Relaxed structures: CrCoPt6

In CrCoPt6, every Cr atom was replaced by Mn or Mo. Each began in the structure of CrCoPt6, and the atoms and the lattice relaxed within its symmetry.

CrCoPt6 (P4mm), spin-polarized, relaxed in PBEsol:
{"group": "P4mm", "cell": {"a": 3.849, "c": 7.682}, "sites": [["Co", "1a", 0, 0, 0.5033], ["Cr", "1a", 0, 0, 0.997], ["Pt", "1b", 0.5, 0.5, 0.5001], ["Pt", "1b", 0.5, 0.5, 0.9996], ["Pt", "2c", 0, 0.5, 0.251], ["Pt", "2c", 0, 0.5, 0.749]]}
